Relaxed surfaces of Zr3Pt2C2 (R-3m)

Miller indices refer to the conventional cell with roughly a = 3.4 Å, c = 32.8 Å. A slab's termination, or an adsorbate's site, needn't be the most stable one. Unless it was free, the lattice is the bulk crystal's, which may come from another functional.

A (0001) slab (2 C, 2 Pt and 3 Zr atoms), relaxed in RPBE:
7
Lattice="3.3303 0 0 -1.6651 2.8841 0 0 0 24.4726" pbc="T T F"
Pt 0 0 7.56
Zr 1.665 0.961 9.562
C 0 1.923 10.824
Zr 0 0 12.236
C 1.665 0.961 13.649
Zr 0 1.923 14.911
Pt 0 0 16.912

A (0001) slab with CO added as an adsorbate (7 C, 1 O, 6 Pt and 9 Zr atoms), relaxed in RPBE with the first 12 atoms held:
23
Lattice="0 5.7682 0 -4.9954 2.8841 0 0 0 24.4726" pbc="T T F"
Pt 0 0 6.31
Pt -1.665 2.884 6.31
Pt -3.33 5.768 6.31
Zr -1.665 0.961 8.312
Zr -3.33 3.845 8.312
Zr 0 3.845 8.312
C -3.33 1.923 9.574
C 0 1.923 9.574
C -1.665 4.807 9.574
Zr 0 0 10.986
Zr -1.665 2.884 10.986
Zr -3.33 5.768 10.986
C -3.32 3.851 12.405
C -0.01 3.851 12.405
C -1.665 6.718 12.405
Zr -3.33 1.923 13.624
Zr 0 1.923 13.624
Zr -1.665 4.807 13.677
Pt -1.665 2.761 15.724
Pt -4.888 2.946 15.724
Pt -3.438 5.83 15.724
C -1.666 4.808 16.393
O -1.665 4.807 17.624

A (0001) slab with CO added as an adsorbate (7 C, 1 O, 6 Pt and 9 Zr atoms), relaxed in RPBE with the first 12 atoms held:
23
Lattice="0 5.7682 0 -4.9954 2.8841 0 0 0 24.4726" pbc="T T F"
Pt 0 0 6.31
Pt -1.665 2.884 6.31
Pt -3.33 5.768 6.31
Zr -1.665 0.961 8.312
Zr -3.33 3.845 8.312
Zr 0 3.845 8.312
C -3.33 1.923 9.574
C 0 1.923 9.574
C -1.665 4.807 9.574
Zr 0 0 10.986
Zr -1.665 2.884 10.986
Zr -3.33 5.768 10.986
C -3.323 3.847 12.392
C 0 3.841 12.392
C -1.672 6.732 12.392
Zr 0 1.922 13.659
Zr -1.664 4.806 13.666
Zr -3.331 7.691 13.667
Pt -1.657 2.873 15.662
Pt -3.335 5.752 15.662
Pt -0.003 0.019 15.882
C 0 5.749 17.839
O -4.991 8.594 18.993

A (0001) slab (6 C, 6 Pt and 9 Zr atoms), relaxed in RPBE with the first 12 atoms held:
21
Lattice="0 5.7682 0 -4.9954 2.8841 0 0 0 24.4726" pbc="T T F"
Pt 0 0 6.31
Pt -1.665 2.884 6.31
Pt -3.33 5.768 6.31
Zr -1.665 0.961 8.312
Zr -3.33 3.845 8.312
Zr 0 3.845 8.312
C -3.33 1.923 9.574
C 0 1.923 9.574
C -1.665 4.807 9.574
Zr 0 0 10.986
Zr -1.665 2.884 10.986
Zr -3.33 5.768 10.986
C -3.285 3.872 12.406
C -0.045 3.872 12.406
C -1.665 6.677 12.406
Zr -3.33 1.923 13.595
Zr 0 1.923 13.595
Zr -1.665 4.807 13.738
Pt -1.665 1.984 15.76
Pt -4.216 3.334 15.76
Pt -4.111 6.219 15.76
